Relaxed structures from a DFT study of one H2O molecule in organosilicate glass (SiCOH) with one methyl group to three Si (modelled as Si30C10O55H30)

They can include metastable forms, forms that only their symmetry keeps from distorting, and reference structures, such as a clean host or a free molecule. Many lattices were held, and may come from another functional. Learned potentials proposed many of the starting structures, and made any amorphous part.

A cell of the film with one added H2O (10 C, 32 H, 56 O and 30 Si atoms), relaxed in r2SCAN+rVV10:
128
Lattice="12.0529 -0.1665 0.149 -0.1665 11.8521 0.194 0.1479 0.1981 12.4905" pbc="T T T"
O 10.346 0.081 0.224
O 3.8 9.111 0.54
C 8.381 9.451 0.544
O 4.24 1.123 0.634
H 2.992 3.946 0.553
H 9.461 9.604 0.577
Si 8.731 5.373 0.747
Si 2.669 1.539 0.782
H 7.911 10.308 1.03
O 6.689 2.042 1.111
O 5.689 7.348 1.132
H 8.137 8.564 1.133
H 1.392 3.581 1.23
H 10.257 7.231 1.244
C 2.451 3.301 1.255
O 9.332 2.159 1.448
Si 5.48 1.116 1.647
Si 10.117 0.767 1.667
O 7.903 4.32 1.678
H 2.815 6.317 1.661
Si 4.414 8.177 1.724
C 9.701 6.49 1.826
O 1.952 0.541 1.877
Si 7.904 2.741 1.93
O 5.867 11.461 2.087
H 2.838 3.493 2.26
O 11.508 1.068 2.434
H 10.423 5.881 2.381
C 3.157 7.031 2.415
H 9.077 7.017 2.555
O 9.022 11.623 2.714
H 2.288 7.586 2.78
Si 0.731 0.467 2.943
O 4.979 9.113 2.934
O 4.948 1.695 3.076
H 11.682 7.735 3.177
H 3.576 6.464 3.252
Si 5.732 10.456 3.363
O 0.116 10.789 3.445
O 7.725 2.413 3.493
O 7.224 10.129 3.917
Si 8.588 10.981 4.128
O 1.137 1.174 4.331
C 11.697 7.919 4.253
Si 4.916 1.006 4.546
H 0.635 7.814 4.484
O 4.898 11.249 4.519
Si 11.356 9.675 4.649
O 9.754 9.999 4.625
H 10.962 7.257 4.721
O 8.501 0.356 4.975
Si 7.726 1.785 4.969
O 3.576 1.418 5.283
O 6.178 1.554 5.425
H 1.707 3.953 5.532
H 6.278 7.784 5.461
Si 2.004 1.517 5.667
O 8.456 2.847 5.917
H 6.865 6.189 5.964
H 5.134 6.552 6.027
C 6.133 6.973 6.182
O 11.845 9.999 6.16
C 1.523 3.173 6.277
H 0.456 3.18 6.522
O 1.75 0.403 6.813
H 11.949 6.643 6.985
H 2.095 3.403 7.18
H 5.049 2.033 7.373
Si 8.889 3.233 7.416
O 9.688 4.636 7.402
H 0.733 5.444 7.598
Si 11.33 10.121 7.682
C 0.035 6.266 7.775
Si 6.332 7.569 7.907
O 10.467 11.471 7.872
O 9.847 2.061 8.007
O 4.386 2.35 8.004
O 10.401 8.855 8.039
O 3.206 10.338 7.951
O 7.786 8.292 8.076
O 5.2 8.684 8.248
Si 1.925 11.281 8.232
O 8.074 0.085 8.294
O 7.549 3.327 8.313
H 3.623 4.604 8.444
Si 9.62 0.537 8.508
H 0.492 6.956 8.492
O 0.607 10.347 8.468
Si 10.489 5.474 8.568
H 4.319 1.656 8.676
O 6.208 6.321 8.948
Si 9.177 8.221 8.89
Si 4.458 9.938 8.911
O 5.412 11.253 8.984
H 3.137 6.203 9.072
O 9.547 6.67 9.138
C 3.583 5.237 9.335
O 2.435 0.283 9.387
Si 6.754 11.857 9.646
O 10.707 4.452 9.803
Si 7.159 3.025 9.862
O 6.637 1.499 10.01
Si 5.283 5.461 9.98
O 9.85 0.458 10.108
H 2.931 4.741 10.062
O 6.01 4.042 10.309
O 9.048 9.049 10.274
O 3.934 9.546 10.385
O 0.213 0.315 10.685
H 1.278 7.989 10.689
O 8.505 3.214 10.753
Si 1.804 0.235 10.883
O 7.229 10.922 10.859
Si 10.011 3.732 11.063
O 6.676 8.423 11.246
Si 10.901 0.861 11.261
Si 7.886 9.516 11.327
O 10.977 2.471 11.395
O 5.243 6.249 11.417
H 2.501 6.992 11.503
C 1.916 7.914 11.576
Si 3.005 9.392 11.706
O 2.224 1.506 11.778
O 2.078 10.729 11.826
Si 6.382 7.12 12.159
O 9.934 4.775 12.289
O 7.78 6.322 12.311
H 1.26 7.836 12.45

A cell of the film with one added H2O (10 C, 32 H, 56 O and 30 Si atoms), relaxed in r2SCAN+rVV10:
128
Lattice="12.0529 -0.1665 0.149 -0.1665 11.8521 0.194 0.1479 0.1981 12.4905" pbc="T T T"
O 10.399 0.096 0.26
H 0.323 9.742 0.27
O 3.801 9.185 0.514
C 8.338 9.492 0.52
H 2.863 3.946 0.557
H 9.425 9.59 0.574
O 4.209 1.166 0.719
Si 2.626 1.529 0.762
Si 8.727 5.403 0.79
H 7.891 10.378 0.974
O 5.634 7.367 1.111
H 8.048 8.632 1.131
O 11.901 9.114 1.129
O 6.634 2.113 1.19
C 2.316 3.277 1.231
H 1.25 3.521 1.165
H 10.245 7.293 1.289
O 9.294 2.141 1.449
H 2.806 6.356 1.638
Si 10.095 0.765 1.695
Si 5.443 1.171 1.737
O 7.927 4.343 1.741
Si 4.382 8.231 1.704
O 1.86 0.495 1.793
H 0.025 9.814 1.771
C 9.681 6.543 1.851
Si 7.897 2.764 1.976
O 5.852 11.522 2.157
H 2.655 3.478 2.253
H 10.397 5.937 2.418
C 3.083 7.119 2.372
O 11.459 1.079 2.519
H 9.041 7.059 2.575
H 2.181 7.685 2.622
O 9.002 11.596 2.712
Si 0.713 0.463 2.939
O 4.956 9.153 2.923
O 4.906 1.722 3.176
H 11.679 7.697 3.212
H 3.437 6.61 3.274
Si 5.704 10.484 3.402
O 7.757 2.412 3.536
O 0.099 10.779 3.452
O 7.192 10.142 3.957
Si 8.58 10.961 4.134
O 1.243 1.154 4.289
C 11.712 7.901 4.284
H 0.661 7.823 4.503
Si 4.935 1.014 4.643
O 9.735 9.952 4.606
O 4.863 11.254 4.574
Si 11.336 9.651 4.663
H 10.995 7.24 4.781
O 8.561 0.34 4.987
Si 7.775 1.764 5.004
O 3.626 1.45 5.441
H 6.283 7.781 5.445
O 6.24 1.516 5.465
H 1.708 3.928 5.612
Si 2.021 1.486 5.679
O 8.524 2.819 5.947
H 6.872 6.182 5.932
H 5.139 6.543 5.995
C 6.137 6.963 6.157
O 11.818 10.02 6.161
C 1.469 3.116 6.305
H 0.385 3.109 6.462
O 1.723 0.34 6.779
H 12.001 6.652 7.05
H 1.944 3.33 7.268
Si 8.956 3.234 7.436
O 9.756 4.636 7.401
H 0.766 5.455 7.687
Si 11.335 10.108 7.695
C 0.065 6.279 7.846
Si 6.333 7.552 7.885
O 3.218 10.309 7.91
O 10.528 11.48 7.941
O 9.916 2.073 8.05
O 10.386 8.853 8.024
O 7.778 8.288 8.056
O 5.183 8.643 8.239
Si 1.929 11.232 8.202
O 8.13 0.103 8.271
O 7.622 3.356 8.337
H 3.693 4.591 8.365
Si 9.663 0.551 8.545
O 0.63 10.278 8.457
Si 10.502 5.483 8.595
H 0.504 6.972 8.571
O 5.47 11.243 8.835
O 6.224 6.299 8.924
Si 9.164 8.222 8.88
Si 4.493 9.952 8.854
H 3.135 6.13 9.041
O 9.536 6.673 9.132
O 2.423 0.269 9.332
C 3.619 5.179 9.286
Si 6.762 11.861 9.571
O 10.682 4.465 9.839
O 6.641 1.496 9.949
Si 7.192 3.014 9.865
H 2.975 4.633 9.983
Si 5.307 5.445 9.963
O 9.841 0.478 10.155
O 6.017 4.019 10.281
O 9.031 9.058 10.256
O 4.007 9.661 10.364
H 1.493 7.905 10.519
O 0.217 0.349 10.675
Si 1.81 0.231 10.827
O 8.501 3.197 10.807
O 7.188 10.91 10.794
Si 10.003 3.745 11.108
O 6.67 8.406 11.228
Si 10.91 0.883 11.291
Si 7.859 9.525 11.302
O 10.987 2.493 11.432
O 5.245 6.233 11.394
H 2.725 6.988 11.41
C 2.071 7.865 11.45
Si 3.053 9.405 11.647
O 2.288 1.475 11.724
O 2.02 10.683 11.748
Si 6.365 7.12 12.159
O 9.919 4.79 12.329
H 1.364 7.742 12.276
O 7.751 6.314 12.35

A cell of the film with one added H2O (10 C, 32 H, 56 O and 30 Si atoms), relaxed in r2SCAN+rVV10:
128
Lattice="12.0529 -0.1665 0.149 -0.1665 11.8521 0.194 0.1479 0.1981 12.4905" pbc="T T T"
O 10.433 0.078 0.253
H 2.91 3.971 0.526
O 3.799 9.124 0.531
C 8.347 9.48 0.528
H 9.424 9.652 0.563
O 4.225 1.179 0.69
Si 2.642 1.555 0.746
Si 8.74 5.388 0.767
H 7.861 10.336 1
O 5.653 7.336 1.129
H 8.117 8.598 1.129
O 6.648 2.117 1.171
C 2.361 3.311 1.208
H 1.298 3.567 1.151
H 10.251 7.279 1.19
O 9.309 2.134 1.412
Si 10.123 0.767 1.682
Si 5.453 1.176 1.714
O 7.957 4.338 1.738
H 2.773 6.356 1.726
Si 4.401 8.196 1.731
O 1.889 0.54 1.797
C 9.723 6.539 1.798
Si 7.918 2.753 1.956
O 5.859 11.525 2.136
H 2.712 3.511 2.226
H 10.469 5.948 2.339
O 11.479 1.099 2.505
C 3.134 7.088 2.456
H 9.114 7.067 2.538
O 9.021 11.604 2.698
H 2.28 7.669 2.817
Si 0.733 0.476 2.931
O 4.99 9.148 2.915
O 4.916 1.726 3.155
H 11.774 7.729 3.168
H 3.546 6.546 3.313
Si 5.72 10.488 3.386
O 7.785 2.395 3.514
O 0.116 10.805 3.45
O 7.21 10.155 3.939
Si 8.604 10.961 4.118
C 11.764 7.914 4.244
O 1.252 1.175 4.287
H 0.702 7.849 4.5
Si 4.946 1.015 4.621
Si 11.364 9.657 4.63
O 9.754 9.94 4.572
O 4.871 11.255 4.553
H 11.034 7.234 4.696
O 8.588 0.336 4.98
Si 7.792 1.755 4.985
O 3.642 1.447 5.43
O 6.256 1.511 5.439
H 6.346 7.758 5.439
Si 2.038 1.483 5.675
H 1.76 3.93 5.662
O 8.526 2.818 5.931
H 6.789 6.117 5.941
H 5.086 6.638 5.979
C 6.119 6.957 6.151
O 2.621 7.83 6.17
O 11.807 10.002 6.151
C 1.496 3.106 6.333
H 0.409 3.11 6.47
H 2.966 8.651 6.556
O 1.749 0.323 6.77
H 1.96 7.527 6.807
H 11.926 6.662 7.02
H 1.958 3.29 7.308
Si 8.93 3.217 7.431
O 9.732 4.62 7.408
H 0.742 5.47 7.622
Si 11.321 10.099 7.68
C 0.037 6.285 7.807
Si 6.329 7.543 7.875
O 3.205 10.265 7.919
O 10.5 11.463 7.927
O 10.385 8.839 8.032
O 9.875 2.051 8.058
O 7.777 8.275 8.053
O 5.189 8.643 8.238
Si 1.924 11.221 8.204
O 8.098 0.07 8.294
O 7.583 3.335 8.313
H 3.653 4.707 8.327
O 0.618 10.273 8.443
Si 9.636 0.524 8.547
H 0.475 6.976 8.536
Si 10.489 5.471 8.588
O 6.222 6.3 8.928
Si 9.158 8.211 8.882
Si 4.472 9.915 8.894
O 5.424 11.223 8.917
H 3.124 6.198 9.117
O 9.534 6.662 9.141
O 2.437 0.238 9.338
C 3.6 5.227 9.289
Si 6.74 11.848 9.607
O 10.704 4.455 9.825
Si 7.173 3.011 9.851
O 6.632 1.492 9.966
H 2.962 4.64 9.959
Si 5.296 5.45 9.96
O 9.841 0.441 10.154
O 5.996 4.014 10.265
O 9.02 9.046 10.261
O 3.944 9.551 10.373
O 0.233 0.343 10.648
H 1.303 7.979 10.666
Si 1.823 0.231 10.841
O 8.497 3.209 10.769
O 7.185 10.908 10.831
Si 10.005 3.729 11.082
O 6.664 8.401 11.247
Si 10.922 0.861 11.276
Si 7.855 9.514 11.313
O 10.977 2.472 11.406
O 5.244 6.224 11.4
H 2.521 6.989 11.499
C 1.933 7.909 11.56
O 2.279 1.504 11.713
Si 3.012 9.395 11.694
O 2.073 10.724 11.797
Si 6.366 7.104 12.167
O 9.927 4.776 12.303
O 7.758 6.302 12.339
H 1.267 7.833 12.427

A cell of the film with one added H2O (10 C, 32 H, 56 O and 30 Si atoms), relaxed in r2SCAN+rVV10:
128
Lattice="12.0529 -0.1665 0.149 -0.1665 11.8521 0.194 0.1479 0.1981 12.4905" pbc="T T T"
O 10.344 0.097 0.241
O 3.863 9.101 0.528
C 8.422 9.464 0.52
H 2.98 3.928 0.634
H 9.5 9.627 0.551
O 4.286 1.125 0.683
Si 2.709 1.511 0.805
Si 8.751 5.367 0.79
H 7.945 10.309 1.021
O 5.736 7.338 1.131
H 8.19 8.566 1.097
O 6.722 2.046 1.174
C 2.457 3.255 1.323
H 1.393 3.517 1.316
H 10.28 7.232 1.264
O 9.374 2.16 1.495
Si 10.144 0.757 1.699
Si 5.516 1.113 1.708
O 7.932 4.321 1.735
H 2.86 6.312 1.656
Si 4.464 8.17 1.723
O 1.977 0.466 1.841
C 9.718 6.502 1.853
Si 7.945 2.739 1.984
O 5.908 11.458 2.131
H 2.851 3.43 2.33
H 10.433 5.896 2.421
C 3.198 7.03 2.409
O 11.55 1.027 2.454
H 9.092 7.041 2.571
O 9.054 11.599 2.732
H 2.327 7.588 2.765
Si 0.774 0.388 2.924
O 5.026 9.1 2.938
O 4.974 1.67 3.142
H 3.61 6.465 3.252
H 11.721 7.642 3.253
Si 5.769 10.44 3.395
O 0.138 10.714 3.407
O 7.784 2.4 3.543
O 7.26 10.116 3.953
Si 8.635 10.951 4.149
O 1.238 1.049 4.311
C 11.747 7.865 4.322
Si 4.977 0.969 4.614
H 0.69 7.781 4.551
O 9.791 9.944 4.62
O 4.924 11.211 4.557
Si 11.395 9.632 4.652
H 11.02 7.217 4.822
O 8.594 0.33 5
Si 7.797 1.75 5.011
H 1.766 3.861 5.096
O 3.653 1.383 5.385
H 6.318 7.787 5.441
O 6.262 1.489 5.457
Si 2.054 1.514 5.637
O 8.523 2.816 5.956
C 1.595 3.248 5.989
H 6.922 6.2 5.951
H 5.185 6.544 6.004
O 11.891 10.028 6.145
C 6.178 6.976 6.163
H 0.538 3.32 6.263
H 2.17 3.662 6.819
O 1.759 0.5 6.868
H 0.051 6.683 6.876
Si 8.953 3.242 7.443
O 9.754 4.642 7.402
Si 11.356 10.143 7.662
H 0.792 5.374 7.832
C 0.107 6.227 7.869
Si 6.356 7.587 7.885
O 3.212 10.372 7.95
O 10.492 11.491 7.85
O 10.425 8.874 8.003
O 9.896 2.08 8.069
O 7.798 8.335 8.059
O 5.187 8.669 8.21
Si 1.936 11.319 8.24
O 8.117 0.103 8.293
O 7.617 3.369 8.344
H 3.684 4.732 8.333
Si 9.662 0.544 8.518
O 0.623 10.377 8.462
Si 10.517 5.487 8.587
H 0.519 6.972 8.557
O 6.261 6.342 8.937
Si 9.199 8.25 8.859
Si 4.477 9.943 8.881
O 5.46 11.227 8.933
O 1.055 3.062 8.99
H 3.176 6.25 9.082
O 9.562 6.698 9.103
H 1.691 2.355 9.169
C 3.637 5.277 9.282
O 2.433 0.309 9.408
Si 6.77 11.863 9.615
H 0.491 3.121 9.774
Si 7.184 3.024 9.869
O 10.655 4.481 9.851
H 2.972 4.712 9.942
O 6.637 1.506 9.968
Si 5.327 5.484 9.96
O 9.899 0.426 10.117
O 9.078 9.081 10.243
O 6.016 4.042 10.273
O 3.973 9.551 10.365
H 1.337 7.973 10.686
O 0.25 0.305 10.761
O 8.493 3.187 10.82
O 7.238 10.933 10.842
Si 1.844 0.219 10.918
Si 9.995 3.727 11.104
O 6.73 8.416 11.242
Si 10.922 0.849 11.281
Si 7.917 9.536 11.305
O 11.004 2.471 11.374
O 5.286 6.255 11.403
H 2.564 6.977 11.494
C 1.979 7.899 11.57
Si 3.065 9.379 11.697
O 2.289 1.503 11.785
O 2.131 10.711 11.835
Si 6.428 7.117 12.157
O 7.812 6.296 12.323
O 9.952 4.742 12.351
H 1.326 7.82 12.447

A cell of the film with one added H2O (10 C, 32 H, 56 O and 30 Si atoms), relaxed in r2SCAN+rVV10:
128
Lattice="12.0529 -0.1665 0.149 -0.1665 11.8521 0.194 0.1479 0.1981 12.4905" pbc="T T T"
O 10.355 0.087 0.25
H 2.889 3.953 0.53
O 3.757 9.121 0.547
C 8.362 9.469 0.519
H 9.438 9.645 0.543
O 4.203 1.16 0.682
Si 2.622 1.54 0.779
Si 8.726 5.391 0.799
H 7.878 10.312 1.018
O 5.655 7.366 1.133
H 8.144 8.572 1.103
O 6.631 2.091 1.164
C 2.357 3.3 1.231
H 1.293 3.559 1.201
H 10.254 7.248 1.29
O 9.287 2.149 1.444
Si 10.088 0.77 1.689
Si 5.433 1.154 1.708
O 7.899 4.336 1.727
H 2.801 6.316 1.686
Si 4.384 8.194 1.733
O 1.89 0.537 1.855
C 9.7 6.508 1.875
Si 7.88 2.753 1.963
O 5.831 11.5 2.128
H 2.735 3.504 2.238
H 10.422 5.9 2.43
C 3.139 7.04 2.434
O 11.463 1.086 2.484
H 9.077 7.036 2.603
O 8.994 11.609 2.715
H 2.265 7.587 2.799
O 4.947 9.137 2.937
Si 0.699 0.466 2.953
O 4.896 1.711 3.142
H 11.721 7.71 3.213
H 3.568 6.482 3.273
Si 5.692 10.478 3.39
O 0.077 10.788 3.439
O 7.734 2.405 3.521
O 7.184 10.142 3.937
Si 8.567 10.965 4.132
O 1.158 1.149 4.335
C 11.718 7.914 4.286
H 0.656 7.842 4.535
Si 4.903 1.01 4.616
Si 11.329 9.668 4.646
O 9.721 9.953 4.599
O 4.851 11.25 4.554
H 10.992 7.243 4.756
O 8.53 0.34 4.987
Si 7.737 1.762 4.993
O 3.576 1.424 5.38
O 6.202 1.518 5.443
H 1.669 3.934 5.545
H 6.199 7.787 5.456
Si 1.989 1.506 5.691
O 8.479 2.822 5.935
H 6.828 6.202 5.94
H 5.091 6.532 6.044
C 6.085 6.971 6.177
O 11.799 10.033 6.154
C 1.48 3.156 6.292
H 0.409 3.159 6.523
O 1.713 0.386 6.834
H 11.969 6.651 7.046
H 2.042 3.389 7.201
Si 8.902 3.231 7.427
O 9.711 4.629 7.395
H 0.723 5.448 7.684
Si 11.287 10.116 7.678
C 0.025 6.275 7.841
Si 6.309 7.574 7.896
O 3.165 10.295 7.947
O 10.435 11.463 7.912
O 7.751 8.32 8.042
O 10.363 8.842 8.008
O 9.836 2.057 8.054
Si 1.882 11.232 8.225
O 8.04 0.088 8.293
O 7.564 3.362 8.322
H 3.532 4.985 8.318
O 5.157 8.654 8.271
Si 9.583 0.531 8.536
O 3.859 2.479 8.547
O 0.565 10.304 8.464
Si 10.459 5.484 8.582
H 0.466 6.963 8.569
H 3.469 1.672 8.919
Si 9.135 8.23 8.865
Si 4.417 9.92 8.918
O 6.243 6.329 8.951
O 5.37 11.229 8.979
O 9.491 6.677 9.117
H 4.457 2.797 9.238
H 3.189 6.494 9.195
C 3.553 5.465 9.3
O 2.39 0.221 9.393
Si 6.701 11.863 9.626
Si 7.126 3.04 9.847
O 10.633 4.471 9.83
H 2.86 4.915 9.944
O 6.608 1.513 9.987
Si 5.265 5.504 9.957
O 9.79 0.446 10.142
O 5.876 4.001 10.188
O 9.006 9.07 10.242
O 3.877 9.536 10.391
O 0.171 0.345 10.672
H 1.259 7.922 10.714
O 8.411 3.286 10.807
O 7.176 10.931 10.848
Si 1.753 0.206 10.89
Si 9.946 3.756 11.094
O 6.656 8.419 11.245
Si 10.854 0.87 11.276
Si 7.851 9.532 11.308
O 10.898 2.48 11.4
O 5.277 6.212 11.43
H 2.477 6.959 11.575
C 1.886 7.88 11.611
Si 2.955 9.375 11.717
O 2.225 1.474 11.76
O 1.994 10.691 11.831
Si 6.379 7.127 12.178
O 9.915 4.785 12.333
O 7.783 6.35 12.363
H 1.22 7.824 12.479

A cell of the film with one added H2O (10 C, 32 H, 56 O and 30 Si atoms), relaxed in r2SCAN+rVV10:
128
Lattice="11.9381 -0.1924 -0.2767 -0.1928 12.2302 -0.2485 -0.2786 -0.251 11.684" pbc="T T T"
C 9.139 9.733 -0.274
Si 3.58 7.657 -0.206
O 3.048 9.181 -0.084
O 1.314 11.115 0
O 5.824 3.125 0.059
O 3.366 4.143 0.09
O 0.782 4.581 0.096
O 2.423 6.612 0.206
Si 7.442 10.204 0.226
H 0.139 1.543 0.258
Si 4.26 2.816 0.347
H 9.803 9.785 0.592
Si 2.199 5.08 0.719
O 10.35 5.125 0.696
O 4.865 7.402 0.722
O 7.751 4.751 0.811
O 7.421 11.63 1.034
C 0.619 1.412 1.231
H 1.514 2.037 1.252
O 6.844 9.09 1.255
Si 0.874 11.901 1.339
H 9.466 2.22 1.601
H 11.738 7.689 1.56
Si 9.129 4.663 1.666
O 11.569 10.871 1.714
Si 5.802 8.023 1.861
H -0.059 1.79 2.003
O 4.144 2.469 1.951
H 1.438 8.447 2.216
C 9.441 2.997 2.373
O 6.488 1.427 2.543
O 6.608 6.82 2.548
O 2.067 11.869 2.474
Si 6.866 -0.133 2.627
C 2.176 4.999 2.558
C 0.423 8.34 2.614
O 5.287 11.273 2.609
H 10.401 2.986 2.902
H 2.046 3.969 2.903
O 8.984 5.741 2.886
Si 11.679 9.758 2.899
H 3.117 5.377 2.977
H 1.359 5.603 2.963
O 4.857 8.707 2.989
Si 5.254 2.308 3.106
H 8.659 2.724 3.088
O 10.165 9.578 3.441
O 5.882 3.736 3.547
H 0.475 7.656 3.469
Si 7.763 6.513 3.618
Si 4.856 10.149 3.702
O 7.616 11.851 3.681
Si 2.097 11.401 4.032
O 8.31 7.879 4.263
O 3.388 10.452 4.276
O 0.723 10.593 4.334
O 4.608 1.637 4.43
Si 9.391 8.978 4.711
O 7.121 5.644 4.824
O 5.973 10.179 4.891
Si 6.264 4.297 5.016
Si 7.317 11.086 5.077
H 10.142 5.208 5.242
O 2.425 0.448 5.279
O 8.601 10.182 5.451
Si 3.732 1.278 5.745
O 10.475 8.352 5.718
O 7.197 3.189 5.791
O 4.878 4.598 5.814
C 10.104 5.542 6.284
O 0.696 7.072 6.424
O 7.261 -0.101 6.527
O 3.291 2.622 6.531
Si 11.05 7.089 6.545
H 9.055 5.678 6.563
O 4.632 0.354 6.723
O 2.399 5.067 6.819
Si 3.727 4.14 6.873
H 10.512 4.739 6.909
H 10.53 10.715 7.208
H 7.386 9.019 7.259
Si 7.393 3.051 7.404
Si 1.869 6.494 7.386
O 3.149 7.494 7.437
Si 6.05 0.368 7.503
O 6.374 1.896 7.939
O 8.871 2.731 7.983
O 6.977 4.512 7.959
O 10.984 7.56 8.118
O 10.763 10.516 8.125
H 10.818 9.545 8.151
O 5.573 6.669 8.26
C 7.593 9.326 8.288
H 2.245 9.737 8.331
H 8.477 9.968 8.292
O 4.376 4.297 8.36
Si 4.322 7.667 8.546
O 5.796 11.617 8.528
O 4.809 9.189 8.565
Si 5.724 5.135 8.757
H 7.834 8.412 8.844
H 1.252 11.101 8.838
O 1.199 6.387 8.876
Si 6.093 10.085 9.02
C 2.089 10.459 9.137
H 2.99 11.07 9.216
H 8.681 0.176 9.596
H 10.424 0.421 9.555
Si 9.143 2.55 9.606
Si 0.001 7.229 9.614
H 3.691 1.42 9.922
O 3.725 7.161 9.949
C 9.495 0.795 9.992
O 10.336 3.551 10.063
O 6.042 5.021 10.333
O 11.093 6.07 10.3
O 7.777 2.998 10.372
O 0.479 8.527 10.435
O 6.151 10.102 10.643
H 9.279 10.136 10.637
Si 1.6 9.691 10.729
H 2.416 0.913 11.036
C 3.477 1.164 10.966
H 8.878 8.454 11.03
H 9.526 0.632 11.075
Si 10.98 4.648 11.063
H 4.062 0.271 11.217
Si 6.713 3.847 11.24

A cell of the film with one added H2O (10 C, 32 H, 56 O and 30 Si atoms), relaxed in r2SCAN+rVV10:
128
Lattice="11.9381 -0.1924 -0.2767 -0.1928 12.2302 -0.2485 -0.2786 -0.251 11.684" pbc="T T T"
Si 3.554 7.66 -0.202
C 9.118 9.705 -0.22
O 3.003 9.18 -0.075
O 5.813 3.084 0.01
O 1.275 11.129 -0.007
O 3.364 4.131 0.065
O 0.779 4.553 0.121
O 2.401 6.597 0.159
Si 7.416 10.204 0.236
Si 4.251 2.801 0.329
H -0.01 1.573 0.391
Si 2.204 5.072 0.711
O 10.326 5.086 0.686
H 9.753 9.732 0.668
O 7.74 4.669 0.841
O 4.81 7.401 0.763
O 7.402 11.635 1.034
H 1.514 2.031 1.153
C 0.611 1.431 1.279
O 6.787 9.101 1.253
Si 0.86 11.913 1.347
H 11.742 7.711 1.577
H 9.528 2.195 1.698
Si 9.13 4.627 1.688
O 11.56 10.882 1.726
O 4.15 2.473 1.937
Si 5.766 8.028 1.882
H 0.081 1.839 2.147
H 1.44 8.459 2.254
C 9.478 2.994 2.447
O 6.49 1.438 2.549
C 2.233 5.031 2.546
O 6.593 6.83 2.549
O 2.067 11.87 2.469
Si 6.86 -0.124 2.634
C 0.419 8.357 2.639
O 5.278 11.287 2.622
H 2.021 4.029 2.932
H 3.214 5.347 2.923
O 8.97 5.747 2.869
Si 11.671 9.776 2.918
H 10.428 3.018 2.994
H 1.479 5.71 2.956
O 4.837 8.72 3.019
Si 5.253 2.322 3.097
H 8.69 2.724 3.158
O 5.868 3.753 3.543
H 0.456 7.669 3.492
O 10.16 9.601 3.459
Si 7.761 6.522 3.609
Si 4.848 10.168 3.72
O 7.615 11.85 3.68
Si 2.091 11.424 4.033
O 8.311 7.888 4.248
O 3.384 10.489 4.3
O 0.718 10.625 4.346
O 4.606 1.652 4.424
Si 9.39 8.981 4.724
O 0.582 3.041 4.827
O 7.117 5.658 4.819
O 5.963 10.199 4.908
Si 6.261 4.312 5.009
Si 7.319 11.091 5.079
H 0.894 2.192 5.175
H 10.222 5.191 5.173
O 2.411 0.489 5.274
H 0.966 3.703 5.42
O 8.582 10.172 5.46
Si 3.741 1.296 5.74
O 10.475 8.333 5.711
O 7.191 3.198 5.779
O 4.878 4.613 5.817
C 10.145 5.512 6.217
O 0.711 7.08 6.439
O 7.266 -0.083 6.522
O 3.299 2.634 6.544
H 9.085 5.625 6.466
Si 11.05 7.073 6.541
O 4.631 0.361 6.715
H 10.545 4.704 6.841
O 2.384 5.056 6.828
Si 3.739 4.156 6.884
H 7.433 9.021 7.276
Si 7.397 3.058 7.39
Si 1.876 6.501 7.403
O 3.181 7.469 7.444
Si 6.052 0.381 7.494
O 6.369 1.911 7.928
O 8.874 2.731 7.967
O 6.989 4.517 7.954
O 10.954 7.489 8.118
O 5.609 6.681 8.291
C 7.634 9.365 8.293
H 2.211 9.689 8.345
H 8.497 10.034 8.257
O 4.386 4.325 8.369
O 4.837 9.199 8.538
O 5.801 11.632 8.521
Si 4.35 7.674 8.552
Si 5.75 5.14 8.771
H 1.204 11.061 8.807
O 1.219 6.406 8.897
H 7.915 8.48 8.873
Si 6.111 10.103 9.009
C 2.036 10.424 9.134
H 2.926 11.053 9.207
H 8.725 0.15 9.483
H 10.472 0.449 9.469
Si 9.154 2.534 9.586
Si -0.023 7.213 9.616
C 9.523 0.764 9.915
H 3.678 1.379 9.921
O 3.755 7.199 9.964
O 10.356 3.513 10.061
O 6.081 5.002 10.342
O 11.098 6.035 10.31
O 7.795 2.959 10.371
O 0.427 8.519 10.451
O 6.155 10.111 10.632
Si 1.548 9.678 10.743
H 9.294 10.115 10.72
H 9.553 0.557 10.99
H 2.384 0.906 11.031
C 3.448 1.14 10.966
Si 10.981 4.616 11.072
H 8.854 8.433 11.066
H 4.019 0.242 11.234
Si 6.724 3.804 11.241
